Relaxed structures: Fm-3m TiN(100) on P4/nmm PrOI(001)

2 cells of TiN(100) on 1 of PrOI(001), with [010] along [100]; the film is strained by −3.0% and −3.0% in the plane and +1.2% along its normal. The learned potential PET-MAD placed the film on the substrate, for up to three pairs of terminations. DFT then relaxed up to 6 Å on each side of the interface, with the rest of the substrate held and the rest of the film rigid, and the same atoms of each slab alone.

The interface (4 I, 12 N, 4 O, 4 Pr and 12 Ti atoms), relaxed in r2SCAN+rVV10:
36
Lattice="4.1046 0 0 0 4.1046 0 0 0 43.2" pbc="T T F"
I 2.054 4.103 6.884
Pr 0.004 2.047 8.821
O 2.055 2.049 10.028
O 0.004 4.103 10.029
Pr 2.052 0 11.246
I 0 2.052 13.125
I 2.052 0 16.246
Pr 0 2.052 18.125
O 4.104 0 19.311
O 2.052 2.052 19.312
Pr 2.052 0 20.491
I 4.102 2.053 22.379
N 4.092 0.003 25.454
N 2.039 2.055 25.454
Ti 2.039 0.003 25.609
Ti 4.092 2.056 25.573
N 2.039 0.003 27.582
N 4.091 2.056 27.598
Ti 4.091 0.003 27.678
Ti 2.039 2.056 27.678
Ti 2.039 0.003 29.731
Ti 4.091 2.056 29.729
N 4.091 0.003 29.81
N 2.039 2.056 29.81
N 2.039 0.003 31.894
Ti 4.091 0.004 31.926
Ti 2.039 2.056 31.926
N 4.092 2.055 31.894
Ti 2.036 0.001 34.023
N 4.09 0.001 34.045
N 2.037 2.053 34.045
Ti 4.088 2.053 34.023
Ti 4.09 0.001 36.055
Ti 2.038 2.053 36.055
N 2.038 0.003 36.273
N 4.09 2.055 36.273

The slab of P4/nmm PrOI(001) alone (4 I, 4 O and 4 Pr atoms), relaxed in r2SCAN+rVV10:
12
Lattice="4.1046 0 0 0 4.1046 0 0 0 28.8" pbc="T T F"
I 2.054 4.103 6.599
Pr 0.004 2.047 8.536
O 2.055 2.049 9.744
O 0.004 4.103 9.745
Pr 2.052 0 10.961
I 0 2.052 12.84
I 2.052 0 15.962
Pr 0 2.052 17.84
O 0 0 19.022
O 2.053 2.052 19.022
Pr 2.053 0 20.203
I 0.001 2.052 22.097

The strained slab of Fm-3m TiN(100) alone (12 N and 12 Ti atoms), relaxed in r2SCAN+rVV10:
24
Lattice="4.1046 0 0 0 4.1046 0 0 0 24" pbc="T T F"
N 4.087 0.006 6.588
N 2.034 2.058 6.588
Ti 2.034 0.006 6.769
Ti 4.087 2.058 6.769
N 2.034 0.006 8.755
Ti 4.086 0.006 8.845
Ti 2.034 2.058 8.845
N 4.087 2.058 8.755
Ti 2.034 0.006 10.889
Ti 4.087 2.058 10.889
N 4.087 0.006 10.971
N 2.034 2.059 10.971
N 2.035 0.006 13.055
Ti 4.087 0.007 13.087
Ti 2.034 2.059 13.087
N 4.087 2.058 13.055
Ti 2.031 0.004 15.184
N 4.085 0.004 15.206
N 2.033 2.056 15.206
Ti 4.083 2.056 15.184
Ti 4.086 0.004 17.216
Ti 2.033 2.056 17.216
N 2.034 0.006 17.434
N 4.086 2.058 17.434
